Relaxed structures from a DFT study of these cases:
- a Ga dangling bond (backed by three N) with Si in place of the Ga near the interface of Al2O3 on Al0.25Ga0.75N(0001)
- a Ga dangling bond (backed by three N) near the interface of Al2O3 on Al0.25Ga0.75N(0001)

They can include metastable forms and reference structures, such as a clean host or a free molecule. Learned potentials proposed many of the starting structures, and made any amorphous part.

A periodic cell (Al71Ga55H3N75O79Si, charge +1, net moment 1 μB), relaxed in HSE06:
284
Lattice="11.4785 0 0 -0.4415 11.47 0 -0.3357 -0.4538 23.5157" pbc="T T T"
N 3.486 0.89 0.022
N 5.572 3.183 0.055
N 2.526 4.002 0.126
N 10.947 4.797 0.124
N 7.838 5.498 0.08
N 0.798 10.095 0.072
N 0.353 1.686 0.214
N 8.72 2.402 0.167
N 4.706 6.294 0.216
N 6.915 8.597 0.195
N 6.53 0.167 0.332
N 1.73 7.085 0.292
N 10.036 7.847 0.336
N 3.941 9.334 0.26
N 9.111 10.926 0.338
Al 5.168 1.462 0.733
Ga 2.179 2.183 0.729
Ga 7.343 3.723 0.693
Ga 10.473 3.01 0.759
Ga 4.316 4.468 0.774
Ga 1.218 5.258 0.81
Ga 9.567 6.003 0.813
Ga 6.534 6.768 0.786
Ga 2.562 10.628 0.764
Ga 10.953 11.343 0.813
Al 8.279 0.722 0.89
Al 3.482 7.578 0.854
Ga 0.351 8.357 0.859
Ga 8.661 9.096 0.903
Al 5.659 9.839 0.867
N 5.164 1.398 2.683
N 2.147 2.173 2.711
N 10.511 2.973 2.717
N 7.391 3.729 2.7
N 4.309 4.493 2.738
N 6.517 6.802 2.747
N 3.393 7.565 2.744
N 2.546 10.672 2.731
N 8.236 0.686 2.773
N 1.234 5.305 2.767
N 9.606 6.016 2.774
N 0.387 8.311 2.804
N 8.718 9.093 2.824
N 5.653 9.893 2.757
N 10.944 11.375 2.761
Al 6.494 0.186 3.337
Al 3.436 0.934 3.34
Ga 5.632 3.197 3.322
Ga 2.543 3.979 3.347
Ga 3.861 9.37 3.35
Ga 0.36 1.701 3.358
Ga 8.73 2.482 3.352
Ga 10.945 4.751 3.383
Ga 7.826 5.506 3.359
Ga 4.746 6.287 3.354
Al 1.676 7.048 3.378
Ga 10.063 7.809 3.384
Ga 6.947 8.581 3.407
Ga 0.804 10.119 3.401
Ga 9.16 10.89 3.39
N 6.516 0.18 5.246
N 3.403 0.9 5.266
N 0.31 1.723 5.326
N 8.781 2.481 5.323
N 5.642 3.216 5.292
N 2.54 3.979 5.307
N 7.808 5.545 5.322
N 4.791 6.318 5.318
N 1.661 7.039 5.283
N 10.031 7.842 5.342
N 3.836 9.39 5.309
N 10.924 4.709 5.352
N 6.985 8.565 5.368
N 0.821 10.132 5.354
N 9.171 10.84 5.352
Ga 8.284 0.682 5.896
Ga 5.173 1.431 5.898
Ga 2.095 2.195 5.945
Al 10.504 2.962 5.947
Ga 7.413 3.737 5.915
Ga 4.315 4.51 5.888
Ga 1.22 5.257 5.95
Ga 9.602 6.03 5.92
Al 6.526 6.807 5.909
Ga 3.426 7.584 5.915
Ga 0.344 8.33 5.935
Al 8.732 9.088 5.93
Ga 5.628 9.869 5.909
Al 2.547 10.634 5.926
Ga 11.386 -0.079 5.961
N 4.27 4.497 7.835
N 6.534 6.808 7.803
N 8.751 9.109 7.841
N 2.563 10.612 7.833
N -0.07 -0.049 7.939
N 8.285 0.707 7.868
N 5.169 1.442 7.868
N 2.061 2.227 7.932
N 10.495 2.905 7.875
N 7.443 3.698 7.886
N 1.25 5.229 7.934
N 9.618 6.02 7.869
N 3.434 7.628 7.875
N 0.347 8.32 7.89
N 5.588 9.884 7.874
Al 8.748 2.44 8.426
Ga 5.623 3.241 8.432
Ga 4.756 6.301 8.413
Ga 6.959 8.614 8.435
Ga 6.516 0.193 8.466
Ga 3.399 0.922 8.511
Al 0.336 1.692 8.545
Al 2.572 3.973 8.479
Ga 10.906 4.727 8.502
Ga 7.845 5.528 8.463
Ga 1.679 7.059 8.505
Ga 10.06 7.799 8.505
Al 3.856 9.384 8.467
Ga 0.805 10.096 8.535
Ga 9.182 10.895 8.472
N 4.771 6.281 10.335
N 8.749 2.34 10.367
N 5.604 3.271 10.371
N 2.653 3.983 10.391
N 7.82 5.519 10.417
N 6.939 8.697 10.372
N 3.871 9.439 10.367
N 6.619 0.246 10.502
N 3.402 0.891 10.486
N 0.313 1.681 10.502
N 10.853 4.688 10.476
N 1.691 7.039 10.482
N 10.049 7.79 10.456
N 0.826 10.063 10.505
N 9.099 10.988 10.493
Ga 7.389 3.715 10.915
Ga 1.229 5.204 10.886
Si 8.293 0.711 10.969
Ga 5.142 1.533 11.045
Al 4.38 4.567 10.99
Ga 6.504 6.857 10.965
Ga 3.501 7.607 10.97
Ga 8.722 9.116 11.019
Al 5.617 9.906 11
Ga 2.104 2.236 11.076
Al 10.47 2.919 11.056
Al 2.55 10.605 11.112
Ga -0.06 -0.154 11.21
Ga 9.538 6.021 11.182
Ga 0.337 8.264 11.154
O 7.336 3.343 12.727
O 1.156 4.997 12.71
O 6.615 7.362 12.718
O 5.337 9.932 12.729
O 4.743 2.023 12.844
O 4.746 4.762 12.754
O 3.897 7.494 12.766
O 9.071 8.966 12.823
O 10.399 2.978 12.863
O 2.579 10.776 12.902
O 1.883 2.437 12.987
O 9.005 6.108 13.008
O 0.236 7.872 13.046
O -0.257 10.732 12.99
Al 5.694 3.379 13.637
Al 8.17 7.645 13.569
Al 0.506 3.582 13.673
Al 5.339 8.306 13.701
Al 8.742 2.853 13.756
Al 4.008 6.054 13.791
Al 0.844 6.372 13.788
Al 4.149 10.74 13.843
Al 3.325 2.157 13.991
Al 10.582 9.179 13.966
Al 1.139 11.145 14.194
O 8.676 1.21 14.461
O -0.359 5.335 14.579
O 2.425 6.169 14.636
O 5.547 0.404 14.804
Al 9.341 5.698 14.806
O 6.98 8.565 14.752
O 4.179 3.506 14.851
O 5.121 6.787 14.906
O 4.255 9.309 14.866
O 3.113 0.667 14.978
O 9.608 7.601 14.979
O 0.446 0.794 15.053
O 6.742 2.899 15.059
O 9.039 3.942 15.056
O 0.742 9.635 15.115
O 9.49 10.191 15.112
Al 10.164 0.45 15.2
Al 7.064 1.061 15.401
O 0.86 3.35 15.395
O 7.53 5.847 15.522
Al 8.025 9.541 15.84
Al 6.523 7.239 16.01
Al 7.509 4.135 16.189
Al -0.107 4.741 16.326
Al 4.533 0.754 16.357
Al 2.37 6.352 16.411
O 7.293 11.021 16.384
Al 0.538 1.93 16.544
Al 4.353 3.853 16.596
Al 4.038 9.03 16.559
O 10.263 1.343 16.694
O 2.523 8.103 16.718
O 9.756 5.687 16.801
O 0.745 6.16 16.83
Al 0.99 9.099 16.771
Al 9.655 7.465 16.917
O 6.173 1.337 17.009
O 7.996 8.167 16.971
O 3.823 2.256 17.139
O 5.936 4.407 17.224
O 5.318 7.944 17.221
O 3.268 5.11 17.281
O 10.805 8.777 17.3
O 3.962 10.662 17.295
O -0.198 3.415 17.549
O 8.494 3.712 17.672
Al 7.173 0.287 17.915
Al 9.612 2.389 17.941
O 1.492 1.317 17.977
O 1.56 9.8 18.357
O 8.499 1.098 18.633
Al 9.083 5.245 18.565
Al 3.278 2.239 18.823
O 9.724 7.097 18.85
Al 5.064 7.586 18.946
Al 10.282 9.223 18.973
Al 1.519 -0.082 19.09
Al 5.89 4.548 19.052
O 5.904 10.713 19.079
O 2.108 3.589 19.215
Al 2.923 5.223 19.248
O 8.681 10.016 19.223
Al 4.083 10.572 19.215
O -0.638 10.932 19.177
Al 0.278 3.362 19.334
O 4.646 5.92 19.295
O 1.676 6.563 19.349
O 3.736 8.733 19.257
O 3.389 0.526 19.464
O 10.555 2.062 19.466
O 4.79 3.195 19.531
O 10.645 4.84 19.498
Al 1.936 8.368 19.527
Al 9.842 0.397 19.573
O 7.525 5.121 19.579
Al -0.191 6.573 19.7
Al 7.103 9.614 19.736
O 6.483 8.025 19.816
O 0.107 8.428 19.955
O 1.578 -0.347 21.017
O 6.707 2.004 21.235
O 0.541 3.526 21.22
O 3.039 5.041 21.176
O 3.974 10.53 21.188
O 9.282 0.532 21.296
O 2.038 8.587 21.346
O 3.401 2.203 21.428
Al 5.219 2.858 21.424
O 5.783 4.681 21.431
Al 3.173 0.375 21.55
O 8.926 3.768 21.485
Al 7.581 5.047 21.519
O 10.801 6.286 21.461
O 7.226 9.68 21.506
O 8.006 6.845 21.614
O 4.811 7.558 21.605
O 10.017 9.199 21.635
Al 0.467 9.521 21.634
Al 10.586 4.463 21.718
Al 8.322 2.041 21.785
Al 2.234 3.555 21.754
Al 6.614 7.995 21.761
Al 4.459 5.813 21.863
Al 3.659 8.923 21.906
Al 9.618 7.46 22.024
Al 8.74 10.397 22.032
H 0.011 1.211 22.71
H 6.226 -0.306 22.823
H 1.364 6.656 22.789

A periodic cell (Al71Ga55H3N75O79Si), relaxed in HSE06:
284
Lattice="11.4785 0 0 -0.4415 11.47 0 -0.3357 -0.4538 23.5157" pbc="T T T"
N 3.487 0.888 0.019
N 5.572 3.182 0.05
N 2.526 4.001 0.122
N 10.948 4.796 0.117
N 7.84 5.497 0.076
N 0.799 10.094 0.068
N 0.354 1.686 0.208
N 8.721 2.4 0.16
N 4.706 6.293 0.212
N 6.916 8.595 0.19
N 6.531 0.166 0.324
N 1.731 7.085 0.288
N 10.038 7.845 0.33
N 3.942 9.332 0.256
N 9.111 10.924 0.332
Al 5.169 1.462 0.73
Ga 2.18 2.182 0.728
Ga 7.344 3.722 0.69
Ga 10.474 3.009 0.755
Ga 4.316 4.467 0.771
Ga 1.218 5.257 0.807
Ga 9.568 6.002 0.811
Ga 6.535 6.766 0.784
Ga 2.562 10.628 0.763
Ga 10.953 11.343 0.81
Al 8.279 0.721 0.885
Al 3.483 7.578 0.853
Ga 0.351 8.357 0.857
Ga 8.662 9.095 0.9
Al 5.66 9.838 0.863
N 5.166 1.399 2.676
N 2.15 2.175 2.707
N 10.513 2.976 2.71
N 7.393 3.732 2.692
N 4.311 4.496 2.733
N 6.518 6.805 2.742
N 3.394 7.568 2.741
N 2.547 10.675 2.727
N 8.237 0.688 2.764
N 1.235 5.309 2.763
N 9.608 6.019 2.768
N 0.388 8.315 2.8
N 8.72 9.095 2.818
N 5.655 9.895 2.75
N 10.945 11.377 2.754
Al 6.496 0.188 3.337
Al 3.44 0.937 3.342
Ga 5.634 3.199 3.323
Ga 2.545 3.982 3.348
Ga 0.361 1.703 3.358
Ga 8.732 2.483 3.351
Ga 10.946 4.753 3.383
Ga 7.827 5.509 3.359
Ga 4.748 6.29 3.355
Al 1.678 7.052 3.378
Ga 10.064 7.813 3.386
Ga 6.948 8.586 3.409
Ga 3.864 9.373 3.353
Ga 0.805 10.123 3.403
Ga 9.161 10.894 3.391
N 6.519 0.186 5.238
N 3.407 0.906 5.262
N 0.312 1.729 5.319
N 8.784 2.487 5.311
N 5.644 3.22 5.284
N 2.543 3.984 5.302
N 10.926 4.716 5.345
N 7.81 5.553 5.315
N 4.793 6.324 5.315
N 1.664 7.045 5.279
N 10.033 7.849 5.339
N 3.84 9.398 5.307
N 9.173 10.846 5.343
N 6.987 8.573 5.363
N 0.823 10.138 5.351
Ga 8.286 0.688 5.908
Ga 5.18 1.434 5.908
Ga 2.098 2.2 5.948
Al 10.504 2.966 5.948
Ga 7.415 3.741 5.916
Ga 4.32 4.514 5.891
Ga 9.604 6.037 5.922
Al 6.53 6.816 5.911
Ga 3.429 7.593 5.919
Ga 0.347 8.338 5.94
Al 8.734 9.099 5.936
Ga 5.633 9.881 5.921
Al 2.55 10.642 5.931
Ga 11.384 -0.073 5.969
Ga 1.223 5.263 5.952
N 4.274 4.506 7.833
N 6.537 6.819 7.8
N 8.754 9.123 7.838
N 2.567 10.621 7.834
N -0.068 -0.04 7.933
N 8.289 0.719 7.856
N 5.176 1.449 7.866
N 2.066 2.235 7.928
N 10.5 2.914 7.863
N 7.443 3.708 7.872
N 1.254 5.239 7.929
N 9.622 6.03 7.865
N 3.438 7.639 7.874
N 0.35 8.331 7.89
N 5.595 9.898 7.875
Al 8.748 2.445 8.447
Ga 5.631 3.246 8.439
Ga 4.761 6.311 8.414
Ga 6.965 8.629 8.441
Ga 6.536 0.211 8.519
Ga 3.409 0.932 8.517
Al 0.337 1.7 8.544
Al 2.575 3.981 8.478
Ga 10.908 4.731 8.502
Ga 7.846 5.532 8.462
Ga 1.682 7.069 8.509
Ga 10.058 7.815 8.508
Al 3.864 9.398 8.474
Ga 0.806 10.111 8.542
Ga 9.175 10.919 8.515
N 8.755 2.386 10.344
N 4.774 6.292 10.333
N 5.608 3.281 10.373
N 2.654 3.994 10.387
N 7.819 5.533 10.408
N 6.944 8.706 10.376
N 3.875 9.448 10.373
N 6.615 0.259 10.513
N 3.405 0.904 10.489
N 0.318 1.693 10.493
N 10.865 4.702 10.471
N 1.696 7.049 10.483
N 10.052 7.802 10.455
N 0.833 10.075 10.509
N 9.114 10.999 10.491
Ga 7.407 3.714 10.915
Ga 1.232 5.212 10.886
Ga 5.167 1.527 11.048
Al 10.458 2.924 11.041
Al 4.384 4.574 10.983
Ga 6.512 6.869 10.958
Ga 3.507 7.618 10.972
Ga 8.731 9.154 11.017
Al 5.632 9.936 10.998
Ga 2.104 2.243 11.069
Ga 0.339 8.276 11.149
Al 2.554 10.619 11.114
Ga -0.083 -0.148 11.206
Si 8.323 0.764 11.234
Ga 9.54 6.03 11.164
O 7.322 3.416 12.747
O 4.726 4.768 12.746
O 1.164 5.003 12.713
O 6.617 7.347 12.72
O 5.344 9.906 12.73
O 3.888 7.485 12.771
O 9.076 8.965 12.827
O 4.742 2.032 12.851
O 10.422 2.988 12.853
O 2.594 10.789 12.911
O 1.883 2.439 12.984
O 9.016 6.115 12.992
O 0.237 7.879 13.048
O -0.241 10.727 12.991
Al 5.689 3.398 13.626
Al 8.176 7.641 13.559
Al 8.749 2.782 13.686
Al 0.51 3.577 13.665
Al 5.339 8.285 13.693
Al 3.989 6.042 13.795
Al 0.832 6.374 13.785
Al 4.168 10.716 13.831
Al 3.325 2.167 13.987
Al 10.583 9.193 13.95
Al 1.141 11.158 14.195
O 8.673 1.231 14.588
O -0.364 5.332 14.583
O 2.408 6.176 14.647
O 5.529 0.385 14.815
O 4.145 3.541 14.843
Al 9.327 5.666 14.772
O 6.976 8.548 14.752
O 5.112 6.769 14.907
O 4.252 9.291 14.863
O 3.088 0.698 14.999
O 9.009 3.911 15.001
O 9.602 7.58 14.979
O 0.433 0.795 15.057
O 6.675 2.888 15.076
O 0.755 9.648 15.123
O 9.49 10.178 15.127
Al 10.158 0.437 15.241
Al 7.041 1.062 15.415
O 0.851 3.345 15.397
O 7.527 5.829 15.514
Al 8.016 9.524 15.841
Al 6.521 7.219 16.002
Al 7.508 4.11 16.155
Al -0.114 4.728 16.322
Al 4.512 0.746 16.352
Al 2.356 6.343 16.419
O 7.268 10.987 16.401
Al 0.545 1.921 16.547
Al 4.354 3.856 16.585
Al 4.035 9.018 16.553
O 2.517 8.094 16.731
O 10.3 1.283 16.76
O 9.748 5.661 16.797
Al 0.992 9.103 16.771
O 0.737 6.136 16.856
Al 9.655 7.445 16.894
O 6.154 1.317 17.024
O 7.995 8.147 16.971
O 3.823 2.261 17.136
O 5.934 4.409 17.222
O 5.315 7.934 17.219
O 3.268 5.108 17.289
O 10.809 8.759 17.294
O 3.948 10.649 17.295
O -0.204 3.401 17.549
O 8.489 3.689 17.653
Al 7.164 0.269 17.918
Al 9.608 2.371 17.943
O 1.504 1.32 17.992
O 1.559 9.797 18.363
Al 9.08 5.227 18.547
O 8.486 1.087 18.641
Al 3.267 2.232 18.812
O 9.725 7.085 18.842
Al 5.062 7.578 18.942
Al 5.889 4.54 19.04
Al 10.28 9.206 18.961
Al 1.517 -0.088 19.097
O 5.898 10.697 19.085
O 2.104 3.585 19.218
Al 2.924 5.215 19.243
O 8.682 10.003 19.219
Al 4.077 10.562 19.21
O -0.638 10.918 19.178
Al 0.273 3.352 19.332
O 4.647 5.913 19.3
O 3.734 8.723 19.263
O 1.677 6.555 19.355
O 3.392 0.521 19.468
O 10.548 2.054 19.475
O 4.786 3.192 19.532
O 10.639 4.827 19.498
Al 1.934 8.359 19.525
Al 9.839 0.384 19.565
O 7.526 5.105 19.572
Al -0.193 6.562 19.688
Al 7.103 9.6 19.729
O 6.481 8.012 19.814
O 0.104 8.418 19.951
O 1.576 -0.349 21.017
O 6.705 2 21.233
O 0.539 3.518 21.219
O 3.039 5.035 21.176
O 3.971 10.524 21.189
O 9.279 0.522 21.291
O 2.035 8.583 21.345
O 3.4 2.199 21.43
Al 5.218 2.856 21.419
O 5.785 4.678 21.433
Al 3.175 0.371 21.547
O 8.925 3.762 21.482
Al 7.581 5.04 21.512
O 10.801 6.28 21.453
O 7.229 9.67 21.499
O 8.008 6.839 21.608
O 4.811 7.554 21.605
O 10.018 9.193 21.632
Al 0.465 9.517 21.63
Al 10.584 4.458 21.71
Al 8.322 2.035 21.778
Al 2.233 3.551 21.75
Al 6.613 7.988 21.758
Al 4.46 5.809 21.858
Al 3.657 8.918 21.903
Al 9.62 7.454 22.017
Al 8.74 10.39 22.027
H 0.013 1.211 22.704
H 6.224 -0.307 22.816
H 1.366 6.657 22.785
